Relaxed structures: Fd-3m Pd13Te3(100) on Fm-3m Au(100)

1 cell of Pd13Te3(100) on 9 of Au(100), with [01-1] along [011]; the film is strained by −3.2% and −3.2% in the plane and +6.0% along its normal. The learned potential PET-MAD placed the film on the substrate, for up to three pairs of terminations. DFT then relaxed up to 6 Å on each side of the interface, with the rest of the substrate held and the rest of the film rigid, and the same atoms of each slab alone.

The interface (54 Au, 52 Pd and 12 Te atoms), relaxed in r2SCAN+rVV10:
118
Lattice="8.722 0 0 0 8.722 0 0 0 38.4" pbc="T T F"
Au 1.456 1.448 7.072
Au 4.364 1.448 7.072
Au 7.271 1.448 7.072
Au 1.456 4.355 7.072
Au 4.364 4.355 7.072
Au 7.271 4.355 7.072
Au 1.456 7.262 7.072
Au 4.364 7.262 7.072
Au 7.271 7.262 7.072
Au 0.001 2.9 9.109
Au 2.908 2.9 9.109
Au 5.816 2.9 9.109
Au 0.001 5.807 9.109
Au 2.908 5.807 9.109
Au 5.816 5.807 9.109
Au 0.001 8.715 9.109
Au 2.908 8.715 9.109
Au 5.816 8.715 9.109
Au 1.46 1.457 11.177
Au 4.368 1.457 11.177
Au 7.275 1.457 11.177
Au 1.46 4.364 11.177
Au 4.368 4.364 11.177
Au 7.275 4.364 11.177
Au 1.46 7.271 11.177
Au 4.368 7.271 11.177
Au 7.275 7.271 11.177
Au 0.003 0.002 13.236
Au 2.89 0 13.219
Au 5.84 0 13.22
Au 0.003 2.895 13.241
Au 2.9 2.905 13.213
Au 5.83 2.904 13.214
Au 0.003 5.833 13.232
Au 2.898 5.826 13.212
Au 5.831 5.825 13.212
Au 4.361 1.44 15.208
Au 1.464 4.377 15.235
Au 4.361 4.37 15.209
Au 7.258 4.376 15.238
Au 4.361 7.282 15.216
Au 1.43 1.407 15.318
Au 7.295 1.404 15.32
Au 1.424 7.296 15.33
Au 7.295 7.293 15.332
Au 2.943 2.908 17.231
Au 5.772 2.902 17.227
Au 0 2.95 17.195
Au 2.94 5.836 17.246
Au 2.944 0.009 17.287
Au 5.773 0.007 17.289
Au 5.772 5.836 17.251
Au 8.72 5.771 17.313
Au 8.716 8.578 17.617
Pd 1.71 4.37 19.138
Pd 7.011 4.359 19.128
Pd 4.356 1.639 19.178
Pd 4.345 7.121 19.279
Te 0 2.013 19.724
Pd 8.715 6.725 19.848
Pd 6.622 8.633 19.812
Pd 2.072 8.651 19.803
Pd 4.356 4.279 20.526
Te 2.369 6.23 20.896
Te 6.334 6.208 20.882
Pd 2.253 2.317 21.096
Pd 6.459 2.306 21.086
Pd 8.716 4.178 21.246
Pd 8.707 0.155 21.445
Pd 4.354 0.264 21.468
Te 4.358 2.584 22.645
Pd 4.357 6.494 22.695
Pd 6.516 4.458 22.846
Pd 2.187 4.47 22.851
Pd 8.708 6.459 22.866
Pd 2.141 8.507 22.864
Pd 6.561 8.503 22.879
Pd 8.714 2.219 23.13
Pd 2.459 2.1 24.358
Pd 6.248 2.097 24.363
Te 8.712 4.381 24.547
Te 8.715 8.662 24.513
Pd 4.349 4.356 24.635
Pd 4.352 8.637 24.562
Pd 2.344 6.513 24.658
Pd 6.36 6.489 24.661
Pd 8.713 6.504 26.099
Pd 2.063 0.073 26.226
Pd 6.645 0.069 26.229
Pd 8.714 2.142 26.227
Pd 2.059 4.214 26.227
Pd 6.642 4.208 26.226
Te 4.35 6.504 26.228
Pd 4.353 2.142 26.31
Pd 4.351 4.473 27.772
Pd 4.354 8.535 27.774
Te 2.213 2.145 27.893
Te 6.491 2.139 27.895
Pd 2.172 6.504 27.882
Pd 6.533 6.5 27.883
Pd 8.711 4.58 28.043
Pd 8.714 8.421 28.042
Pd 8.713 2.139 29.32
Pd 2.302 0.067 29.559
Pd 6.402 0.064 29.567
Pd 2.304 4.222 29.567
Pd 6.398 4.213 29.566
Pd 4.353 6.505 29.616
Pd 4.351 2.143 29.693
Te 8.707 6.498 29.783
Pd 8.716 0.03 31.088
Pd 8.713 4.244 31.089
Pd 2.123 6.51 31.147
Pd 6.578 6.5 31.152
Pd 1.86 2.14 31.285
Pd 6.856 2.138 31.291
Te 4.352 4.422 31.266
Te 4.346 8.594 31.263

The strained slab of Fd-3m Pd13Te3(100) alone (52 Pd and 12 Te atoms), relaxed in r2SCAN+rVV10:
64
Lattice="8.722 0 0 0 8.722 0 0 0 25.6" pbc="T T F"
Pd 4.35 2.129 6.941
Te 8.705 2.138 6.884
Pd 2.277 4.389 7.03
Pd 6.421 4.381 7.034
Pd 4.35 6.493 7.037
Pd 2.282 8.601 7.037
Pd 6.418 8.597 7.033
Pd 8.712 6.495 7.156
Pd 8.71 0.175 8.498
Pd 8.712 4.095 8.504
Te 2.215 6.493 8.507
Te 6.486 6.489 8.504
Pd 2.165 2.137 8.62
Pd 6.533 2.128 8.624
Pd 4.351 0.127 8.758
Pd 4.348 4.136 8.752
Pd 4.35 6.492 10.183
Pd 8.711 6.493 10.216
Te 4.348 2.134 10.318
Pd 2.047 4.434 10.278
Pd 6.652 4.426 10.271
Pd 6.654 8.549 10.276
Pd 2.045 8.561 10.27
Pd 8.711 2.132 10.426
Pd 2.333 2.134 11.865
Pd 6.365 2.128 11.864
Pd 4.348 4.314 11.947
Pd 4.351 8.671 11.945
Te 8.708 4.335 11.967
Te 8.711 8.653 11.967
Pd 2.341 6.504 12.088
Pd 6.356 6.48 12.091
Pd 8.71 6.495 13.529
Pd 2.06 0.064 13.656
Pd 6.641 0.059 13.659
Pd 4.35 2.133 13.74
Pd 8.711 2.133 13.657
Pd 2.055 4.205 13.658
Pd 6.638 4.199 13.657
Te 4.347 6.494 13.658
Pd 4.348 4.464 15.202
Pd 4.35 8.525 15.204
Te 2.21 2.136 15.323
Te 6.488 2.13 15.325
Pd 2.169 6.495 15.312
Pd 6.53 6.491 15.313
Pd 8.708 4.571 15.473
Pd 8.711 8.412 15.473
Pd 8.71 2.13 16.75
Pd 2.299 0.057 16.99
Pd 6.398 0.055 16.997
Pd 2.301 4.213 16.997
Pd 6.395 4.204 16.997
Pd 4.349 6.496 17.046
Pd 4.348 2.134 17.124
Te 8.704 6.489 17.213
Pd 8.713 0.021 18.519
Pd 8.71 4.235 18.519
Pd 2.12 6.501 18.578
Pd 6.574 6.491 18.582
Pd 1.857 2.131 18.715
Pd 6.853 2.129 18.722
Te 4.348 4.412 18.697
Te 4.343 8.585 18.693

The interface (54 Au, 52 Pd and 12 Te atoms), relaxed in r2SCAN+rVV10:
118
Lattice="8.722 0 0 0 8.722 0 0 0 38.4" pbc="T T F"
Au 1.456 1.448 6.697
Au 4.364 1.448 6.697
Au 7.271 1.448 6.697
Au 1.456 4.355 6.697
Au 4.364 4.355 6.697
Au 7.271 4.355 6.697
Au 1.456 7.262 6.697
Au 4.364 7.262 6.697
Au 7.271 7.262 6.697
Au 0.001 2.9 8.734
Au 2.908 2.9 8.734
Au 5.816 2.9 8.734
Au 0.001 5.807 8.734
Au 2.908 5.807 8.734
Au 5.816 5.807 8.734
Au 0.001 8.715 8.734
Au 2.908 8.715 8.734
Au 5.816 8.715 8.734
Au 1.46 1.457 10.801
Au 4.368 1.457 10.801
Au 7.275 1.457 10.801
Au 1.46 4.364 10.801
Au 4.368 4.364 10.801
Au 7.275 4.364 10.801
Au 1.46 7.271 10.801
Au 4.368 7.271 10.801
Au 7.275 7.271 10.801
Au 0.039 5.846 12.839
Au 2.946 5.837 12.826
Au 5.777 5.822 12.806
Au 5.818 8.716 12.841
Au 0.033 0.032 12.851
Au 0.025 2.942 12.87
Au 2.944 2.893 12.893
Au 5.788 2.877 12.852
Au 2.894 8.717 12.892
Au 7.137 4.428 14.738
Au 1.606 4.501 14.804
Au 7.304 7.287 14.809
Au 4.424 1.303 14.902
Au 7.356 1.436 14.923
Au 4.327 7.2 14.894
Au 1.424 1.474 14.969
Au 1.385 7.369 15.042
Au 4.363 4.117 15.234
Au 8.714 3.397 16.594
Au 5.948 5.922 16.778
Au 2.849 5.936 16.905
Au 2.975 2.144 17.072
Au 5.94 2.206 17.112
Au 7.416 8.45 17.292
Au 4.557 8.462 17.46
Au 0.056 6.044 17.697
Au 1.71 8.47 17.679
Pd 8.638 1.775 18.596
Pd 1.792 3.947 18.64
Pd 6.888 4.16 18.693
Te 4.332 5.051 19.117
Pd 4.373 2.561 19.383
Pd 6.337 6.777 19.433
Pd 6.395 0.944 19.729
Pd 2.126 6.376 19.777
Pd 8.71 8.037 19.808
Pd 2.059 1.397 20.094
Pd 4.09 8.319 20.181
Te 8.665 3.63 20.484
Pd 6.234 3.567 21.482
Pd 2.317 3.853 21.483
Pd 8.438 5.92 21.529
Pd 8.409 1.409 21.636
Pd 4.371 5.805 21.591
Te 1.932 8.081 21.74
Te 6.328 8.039 21.768
Pd 4.191 1.707 21.977
Pd 1.892 5.965 23.335
Pd 4.14 8.014 23.288
Pd 1.832 1.481 23.36
Pd 8.552 3.72 23.393
Te 4.189 3.847 23.381
Pd 6.468 5.928 23.422
Pd 6.452 1.415 23.459
Pd 8.542 8.023 23.519
Pd 2.162 3.706 24.964
Pd 6.178 3.682 24.961
Pd 4.17 1.514 25.083
Te 8.53 1.515 25.082
Pd 4.171 5.875 25.083
Te 8.531 5.877 25.083
Pd 6.178 8.043 25.206
Pd 2.162 8.067 25.203
Pd 8.53 8.099 26.613
Pd 1.892 1.642 26.746
Pd 6.446 1.628 26.745
Pd 8.534 3.678 26.737
Pd 4.175 3.613 26.837
Pd 1.769 5.788 26.832
Pd 6.569 5.771 26.832
Te 4.167 8.062 26.773
Pd 4.169 5.924 28.196
Pd 4.168 1.324 28.387
Pd 2.055 8.101 28.388
Pd 6.285 8.091 28.38
Pd 8.528 1.415 28.513
Te 2.032 3.686 28.472
Te 6.319 3.67 28.477
Pd 8.533 6.666 28.876
Pd 8.536 4.013 29.793
Pd 2.144 5.742 30.036
Pd 6.201 5.737 30.029
Pd 4.172 3.629 30.082
Pd 4.175 7.772 30.089
Pd 2.015 1.677 30.163
Pd 6.311 1.659 30.166
Te 8.523 8.675 30.596
Pd 8.535 6.205 31.527
Pd 2.02 7.973 31.597
Pd 6.316 7.96 31.612
Te 4.16 1.119 31.664

The strained slab of Fd-3m Pd13Te3(100) alone (52 Pd and 12 Te atoms), relaxed in r2SCAN+rVV10:
64
Lattice="8.722 0 0 0 8.722 0 0 0 26.88" pbc="T T F"
Pd 2.032 3.64 6.941
Pd 6.347 3.63 6.938
Te 4.188 5.531 6.872
Pd 8.552 1.846 7.035
Te 8.549 4.202 8.064
Pd 6.358 6.033 8.349
Pd 4.191 3.465 8.442
Pd 2.023 6.044 8.353
Pd 4.193 7.983 8.439
Pd 2.198 1.408 8.478
Pd 6.185 1.403 8.482
Pd 8.555 8.335 8.671
Pd 8.552 2.169 9.765
Pd 8.552 5.793 10.026
Te 2.055 8.064 10.012
Te 6.332 8.052 10.009
Pd 2.055 3.76 10.123
Pd 6.325 3.751 10.126
Pd 4.192 5.672 10.131
Pd 4.189 1.599 10.328
Pd 1.799 1.433 11.697
Pd 6.58 1.416 11.697
Pd 4.194 7.991 11.662
Te 4.189 3.719 11.771
Pd 1.92 6.033 11.773
Pd 6.464 6.018 11.774
Pd 8.553 8.035 11.768
Pd 8.552 3.762 11.917
Pd 2.183 3.725 13.324
Pd 6.199 3.7 13.322
Pd 4.191 1.532 13.444
Te 8.551 1.534 13.443
Pd 4.192 5.894 13.444
Te 8.552 5.895 13.444
Pd 2.183 8.085 13.564
Pd 6.199 8.061 13.567
Pd 8.551 8.117 14.974
Pd 6.467 1.647 15.106
Pd 1.913 1.661 15.107
Pd 8.555 3.697 15.098
Te 4.188 8.08 15.134
Pd 4.196 3.632 15.198
Pd 1.79 5.807 15.192
Pd 6.589 5.79 15.192
Pd 4.19 5.942 16.557
Pd 4.189 1.343 16.747
Pd 2.076 8.12 16.748
Pd 6.306 8.109 16.741
Te 2.053 3.705 16.833
Te 6.339 3.689 16.838
Pd 8.549 1.434 16.874
Pd 8.553 6.684 17.237
Pd 8.557 4.031 18.154
Pd 4.193 3.647 18.443
Pd 2.165 5.761 18.397
Pd 6.222 5.756 18.39
Pd 4.196 7.791 18.449
Pd 2.036 1.695 18.523
Pd 6.332 1.677 18.526
Te 8.543 8.693 18.957
Pd 8.556 6.223 19.888
Te 4.181 1.138 20.025
Pd 2.041 7.992 19.957
Pd 6.337 7.978 19.973

The interface (54 Au, 52 Pd and 12 Te atoms), relaxed in r2SCAN+rVV10:
118
Lattice="8.722 0 0 0 8.722 0 0 0 38.4" pbc="T T F"
Au 1.456 1.448 6.671
Au 4.364 1.448 6.671
Au 7.271 1.448 6.671
Au 1.456 4.355 6.671
Au 4.364 4.355 6.671
Au 7.271 4.355 6.671
Au 1.456 7.262 6.671
Au 4.364 7.262 6.671
Au 7.271 7.262 6.671
Au 0.001 2.9 8.708
Au 2.908 2.9 8.708
Au 5.816 2.9 8.708
Au 0.001 5.807 8.708
Au 2.908 5.807 8.708
Au 5.816 5.807 8.708
Au 0.001 8.715 8.708
Au 2.908 8.715 8.708
Au 5.816 8.715 8.708
Au 1.46 1.457 10.775
Au 4.368 1.457 10.775
Au 7.275 1.457 10.775
Au 1.46 4.364 10.775
Au 4.368 4.364 10.775
Au 7.275 4.364 10.775
Au 1.46 7.271 10.775
Au 4.368 7.271 10.775
Au 7.275 7.271 10.775
Au 5.827 0.002 12.827
Au 2.904 2.934 12.792
Au 5.856 2.927 12.824
Au 8.656 2.915 12.815
Au 2.908 5.815 12.847
Au 5.832 5.827 12.833
Au 8.675 5.806 12.833
Au 2.901 8.72 12.786
Au 8.674 8.703 12.824
Au 1.403 1.465 14.724
Au 4.351 1.49 14.759
Au 1.322 4.328 14.791
Au 4.467 4.362 14.796
Au 1.411 7.239 14.832
Au 7.202 7.218 14.888
Au 4.367 7.293 14.899
Au 7.214 1.528 14.976
Au 7.251 4.446 15.353
Au 2.886 5.647 16.543
Au 2.858 0.303 16.703
Au 8.689 8.56 16.792
Au 0.293 2.783 16.859
Au 5.41 2.848 16.902
Au 5.649 8.699 17.007
Au 7.096 6.435 17.595
Au 2.827 3.171 18.055
Au 0.748 5.221 18.153
Pd 4.852 5.152 18.265
Pd 2.836 7.216 18.655
Pd 1.222 0.88 18.915
Te 7.218 2.528 18.969
Pd 7.345 0.021 19.301
Te 3.604 0.717 19.867
Pd 7.152 5.096 20.022
Pd 5.226 7.253 19.953
Pd 4.93 3.084 20.067
Pd 0.728 3.235 20.097
Pd 0.574 7.086 20.094
Pd 2.84 5.047 20.311
Pd 0.57 0.743 21.638
Pd 2.818 2.536 21.629
Pd 2.867 7.633 21.57
Pd 7.204 2.745 21.729
Te 5.068 5.247 21.715
Te 0.597 5.175 21.834
Pd 5.165 0.758 21.913
Pd 7.208 7.431 21.854
Pd 7.189 5.077 23.336
Te 7.311 0.775 23.412
Pd 0.79 3.018 23.397
Pd 4.918 3.112 23.38
Pd 2.837 5.102 23.361
Pd 0.836 7.243 23.413
Pd 4.898 7.204 23.462
Pd 2.84 0.743 23.596
Pd 0.518 0.752 24.994
Pd 5.223 0.777 24.997
Te 2.871 2.948 25.116
Pd 7.232 2.946 25.116
Te 2.869 7.308 25.115
Pd 7.232 7.307 25.116
Pd 0.517 5.114 25.239
Pd 5.223 5.138 25.236
Pd 2.867 5.121 26.637
Te 7.236 5.143 26.748
Pd 2.865 0.78 26.773
Pd 0.873 2.833 26.823
Pd 4.875 2.86 26.82
Pd 7.215 0.747 26.883
Pd 0.887 7.402 26.861
Pd 4.847 7.429 26.88
Pd 7.249 3.1 28.296
Pd 7.229 7.132 28.308
Pd 0.591 5.093 28.369
Pd 5.148 5.112 28.386
Te 0.638 0.78 28.461
Te 5.044 0.834 28.479
Pd 2.836 3.499 28.818
Pd 2.813 6.655 28.883
Pd 2.842 0.564 29.825
Pd 7.183 0.778 30.058
Pd 0.491 2.753 30.089
Pd 5.334 2.93 30.148
Pd 5.139 7.339 30.108
Pd 0.551 7.478 30.115
Pd 7.356 5.11 30.291
Te 3.917 5.061 30.782
Pd 1.372 5.102 30.982
Pd 2.893 2.733 31.484
Pd 4.885 0.78 31.662
Te 7.211 7.341 31.712

The strained slab of Fd-3m Pd13Te3(100) alone (52 Pd and 12 Te atoms), relaxed in r2SCAN+rVV10:
64
Lattice="8.722 0 0 0 8.722 0 0 0 26.88" pbc="T T F"
Te 7.177 2.979 6.843
Pd 4.831 5.109 6.901
Pd 2.831 7.036 7.106
Pd 1.3 0.73 7.567
Te 3.829 0.647 7.804
Pd 7.284 0.768 8.276
Pd 5.348 7.318 8.325
Pd 5.079 2.916 8.407
Pd 0.486 3.077 8.464
Pd 7.112 5.117 8.481
Pd 0.399 7.135 8.458
Pd 2.775 4.85 8.686
Pd 2.766 2.308 9.714
Pd 2.808 7.782 9.779
Te 4.968 5.217 10.031
Te 0.574 5.155 10.056
Pd 0.529 0.715 10.174
Pd 5.092 0.732 10.183
Pd 7.145 2.781 10.251
Pd 7.164 7.458 10.28
Pd 0.82 3.042 11.67
Pd 4.776 3.087 11.652
Pd 2.783 5.13 11.743
Pd 7.149 5.118 11.663
Pd 0.811 7.198 11.724
Pd 4.805 7.21 11.743
Te 7.191 0.793 11.809
Pd 2.802 0.746 11.912
Pd 0.451 0.752 13.319
Pd 5.157 0.777 13.321
Te 2.804 2.948 13.441
Pd 7.166 2.946 13.441
Te 2.803 7.308 13.44
Pd 7.165 7.307 13.441
Pd 0.451 5.114 13.564
Pd 5.157 5.138 13.561
Pd 2.801 5.121 14.962
Pd 2.799 0.78 15.098
Pd 0.807 2.833 15.148
Pd 4.809 2.86 15.145
Te 7.17 5.143 15.072
Pd 7.148 0.747 15.208
Pd 0.82 7.403 15.186
Pd 4.78 7.429 15.205
Pd 7.183 3.1 16.621
Pd 7.163 7.132 16.632
Pd 0.524 5.093 16.693
Pd 5.082 5.112 16.71
Te 0.572 0.781 16.785
Te 4.978 0.835 16.804
Pd 2.769 3.5 17.143
Pd 2.747 6.655 17.208
Pd 2.775 0.564 18.15
Pd 7.116 0.778 18.383
Pd 0.425 2.753 18.414
Pd 5.073 7.339 18.433
Pd 0.484 7.478 18.44
Pd 5.267 2.931 18.472
Pd 7.289 5.11 18.616
Te 3.85 5.062 19.107
Pd 1.306 5.102 19.306
Pd 2.826 2.734 19.808
Pd 4.819 0.78 19.987
Te 7.144 7.341 20.037
